Relaxed structures: P63/mmc Mg(0001) on R-3m Bi(0001)

19 cells of Mg(0001) on 9 of Bi(0001), with [8-1-70] along [1-210]; the film is strained by −0.9% and −0.9% in the plane and +0.5% along its normal. The learned potential PET-MAD placed the film on the substrate, for up to three pairs of terminations. DFT then relaxed up to 6 Å on each side of the interface, with the rest of the substrate held and the rest of the film rigid, and the same atoms of each slab alone.

The interface (Bi54Mg95), relaxed in r2SCAN+rVV10:
149
Lattice="13.5711 0 0 -6.7855 11.7529 0 0 0 35.84" pbc="T T F"
Bi -0.006 2.616 6.502
Bi 4.518 2.616 6.502
Bi 9.041 2.616 6.502
Bi -2.268 6.534 6.502
Bi 2.256 6.534 6.502
Bi 6.78 6.534 6.502
Bi -4.53 10.451 6.502
Bi -0.006 10.451 6.502
Bi 4.518 10.451 6.502
Bi 4.516 0.007 8.102
Bi 9.04 0.007 8.102
Bi 13.564 0.007 8.102
Bi 2.254 3.925 8.102
Bi 6.778 3.925 8.102
Bi 11.302 3.925 8.102
Bi -0.007 7.842 8.102
Bi 4.516 7.842 8.102
Bi 9.04 7.842 8.102
Bi 2.259 1.305 10.649
Bi 6.783 1.305 10.649
Bi 11.306 1.305 10.649
Bi -0.003 5.223 10.649
Bi 4.521 5.223 10.649
Bi 9.044 5.223 10.649
Bi -2.265 9.14 10.649
Bi 2.259 9.14 10.649
Bi 6.783 9.14 10.649
Bi 0 2.623 12.268
Bi 4.506 2.608 12.271
Bi 9.038 2.609 12.268
Bi -2.258 6.532 12.265
Bi 2.26 6.522 12.272
Bi 6.771 6.523 12.263
Bi -0.005 10.449 12.271
Bi -4.538 10.462 12.265
Bi 4.513 10.457 12.268
Bi 9.037 0.001 14.61
Bi 13.564 0.008 14.581
Bi 2.268 3.914 14.579
Bi 6.768 3.913 14.575
Bi 11.303 3.917 14.571
Bi 0.006 7.822 14.597
Bi 4.527 7.845 14.587
Bi 9.042 7.833 14.568
Bi -2.268 11.735 14.586
Bi -0.023 5.207 16.241
Bi 9.018 5.228 16.171
Bi 4.527 5.253 16.236
Bi -2.271 9.099 16.212
Bi 6.803 9.159 16.201
Bi 2.258 1.29 16.251
Bi 6.749 1.305 16.257
Bi 11.286 1.328 16.257
Bi 2.271 9.141 16.267
Mg -4.573 7.983 18.815
Mg 4.366 1.176 18.864
Mg 9.683 1.805 18.939
Mg 6.849 3.061 18.919
Mg -1.371 3.647 18.867
Mg 6.504 6.131 18.872
Mg -1.724 6.75 18.86
Mg 3.641 7.369 18.859
Mg 3.297 10.478 18.944
Mg -4.936 11.062 18.882
Mg 12.598 0.551 18.967
Mg 1.47 2.448 18.987
Mg 3.982 4.237 19.032
Mg 1.176 5.524 19.018
Mg 0.759 8.588 18.956
Mg 0.436 11.668 18.985
Mg 9.367 4.889 19.08
Mg 6.119 9.214 19.081
Mg -2.078 9.864 19.075
Mg 2.57 0.982 21.535
Mg -0.656 5.314 21.537
Mg 4.715 5.941 21.539
Mg 10.784 0.37 21.559
Mg 7.922 1.613 21.557
Mg -0.3 2.232 21.559
Mg 5.068 2.83 21.563
Mg 10.434 3.454 21.579
Mg 2.212 4.081 21.603
Mg 7.559 4.701 21.571
Mg -3.498 6.572 21.554
Mg 1.863 7.178 21.566
Mg 7.222 7.778 21.56
Mg -1.003 8.404 21.577
Mg 4.341 9.028 21.576
Mg -3.88 9.64 21.553
Mg 1.497 10.256 21.565
Mg 6.861 10.888 21.582
Mg -1.359 11.514 21.582
Mg 12.563 0.569 24.181
Mg 4.349 1.188 24.181
Mg 9.706 1.807 24.181
Mg 1.492 2.425 24.181
Mg 6.849 3.044 24.181
Mg -1.365 3.662 24.181
Mg 3.992 4.281 24.181
Mg 9.349 4.899 24.181
Mg 1.135 5.518 24.181
Mg 6.492 6.137 24.181
Mg -1.722 6.755 24.181
Mg 3.635 7.374 24.181
Mg -4.579 7.992 24.181
Mg 0.778 8.611 24.181
Mg 6.135 9.229 24.181
Mg -2.079 9.848 24.181
Mg 3.278 10.467 24.181
Mg -4.936 11.085 24.181
Mg 0.421 11.704 24.181
Mg 10.778 0.359 26.787
Mg 2.564 0.978 26.787
Mg 7.921 1.597 26.787
Mg -0.293 2.215 26.787
Mg 5.064 2.834 26.787
Mg 10.421 3.452 26.787
Mg 2.207 4.071 26.787
Mg 7.564 4.689 26.787
Mg -0.65 5.308 26.787
Mg 4.707 5.927 26.787
Mg -3.507 6.545 26.787
Mg 1.85 7.164 26.787
Mg 7.207 7.782 26.787
Mg -1.007 8.401 26.787
Mg 4.35 9.02 26.787
Mg -3.864 9.638 26.787
Mg 1.493 10.257 26.787
Mg 6.85 10.875 26.787
Mg -1.364 11.494 26.787
Mg 12.564 0.57 29.415
Mg 4.35 1.188 29.415
Mg 9.707 1.807 29.415
Mg 1.493 2.425 29.415
Mg 6.85 3.044 29.415
Mg -1.364 3.663 29.415
Mg 3.993 4.281 29.415
Mg 9.35 4.9 29.415
Mg 1.136 5.518 29.415
Mg 6.493 6.137 29.415
Mg -1.722 6.755 29.415
Mg 3.635 7.374 29.415
Mg -4.579 7.993 29.415
Mg 0.778 8.611 29.415
Mg 6.135 9.23 29.415
Mg -2.079 9.848 29.415
Mg 3.278 10.467 29.415
Mg -4.936 11.085 29.415
Mg 0.421 11.704 29.415

The strained slab of P63/mmc Mg(0001) alone (Mg95), relaxed in r2SCAN+rVV10:
95
Lattice="13.5711 0 0 -6.7855 11.7529 0 0 0 24" pbc="T T F"
Mg 12.563 0.571 6.769
Mg 4.348 1.188 6.771
Mg 9.704 1.808 6.766
Mg 1.491 2.427 6.774
Mg 6.847 3.042 6.769
Mg -1.367 3.664 6.774
Mg 3.991 4.281 6.772
Mg 9.346 4.899 6.773
Mg 1.134 5.519 6.771
Mg 6.491 6.136 6.772
Mg -1.722 6.757 6.774
Mg 3.634 7.375 6.773
Mg -4.58 7.992 6.769
Mg 0.778 8.612 6.773
Mg 6.132 9.23 6.773
Mg -2.079 9.848 6.773
Mg 3.276 10.468 6.771
Mg -4.937 11.084 6.77
Mg 0.421 11.705 6.771
Mg 10.777 0.361 9.396
Mg 2.565 0.978 9.399
Mg 7.921 1.6 9.398
Mg -0.297 2.216 9.399
Mg 5.064 2.835 9.399
Mg 10.418 3.456 9.401
Mg 2.207 4.072 9.4
Mg 7.562 4.692 9.399
Mg -0.652 5.308 9.399
Mg 4.706 5.929 9.4
Mg -3.507 6.55 9.399
Mg 1.849 7.163 9.4
Mg 7.206 7.784 9.399
Mg -1.006 8.403 9.401
Mg 4.347 9.021 9.399
Mg -3.865 9.637 9.397
Mg 1.492 10.261 9.399
Mg 6.848 10.877 9.398
Mg -1.365 11.497 9.4
Mg 12.562 0.57 11.999
Mg 4.348 1.189 11.999
Mg 9.705 1.807 11.999
Mg 1.491 2.426 11.999
Mg 6.848 3.044 11.999
Mg -1.366 3.663 11.999
Mg 3.991 4.282 11.999
Mg 9.348 4.9 11.999
Mg 1.134 5.519 11.999
Mg 6.491 6.137 11.999
Mg -1.723 6.756 11.999
Mg 3.634 7.374 11.999
Mg -4.58 7.993 11.999
Mg 0.777 8.612 11.999
Mg 6.134 9.23 11.999
Mg -2.08 9.849 11.999
Mg 3.277 10.467 11.999
Mg -4.937 11.086 11.999
Mg 0.42 11.704 11.999
Mg 10.778 0.36 14.606
Mg 2.563 0.979 14.606
Mg 7.92 1.597 14.606
Mg -0.294 2.216 14.606
Mg 5.063 2.834 14.606
Mg 10.42 3.453 14.606
Mg 2.206 4.072 14.606
Mg 7.563 4.69 14.606
Mg -0.651 5.309 14.606
Mg 4.706 5.927 14.606
Mg -3.508 6.546 14.606
Mg 1.849 7.164 14.606
Mg 7.206 7.783 14.606
Mg -1.008 8.402 14.606
Mg 4.349 9.02 14.606
Mg -3.865 9.639 14.606
Mg 1.492 10.257 14.606
Mg 6.849 10.876 14.606
Mg -1.365 11.495 14.606
Mg 12.563 0.57 17.234
Mg 4.349 1.189 17.234
Mg 9.706 1.808 17.234
Mg 1.492 2.426 17.234
Mg 6.849 3.045 17.234
Mg -1.365 3.663 17.234
Mg 3.992 4.282 17.234
Mg 9.349 4.9 17.234
Mg 1.135 5.519 17.234
Mg 6.492 6.138 17.234
Mg -1.722 6.756 17.234
Mg 3.635 7.375 17.234
Mg -4.579 7.993 17.234
Mg 0.778 8.612 17.234
Mg 6.135 9.23 17.234
Mg -2.079 9.849 17.234
Mg 3.278 10.467 17.234
Mg -4.936 11.086 17.234
Mg 0.421 11.705 17.234
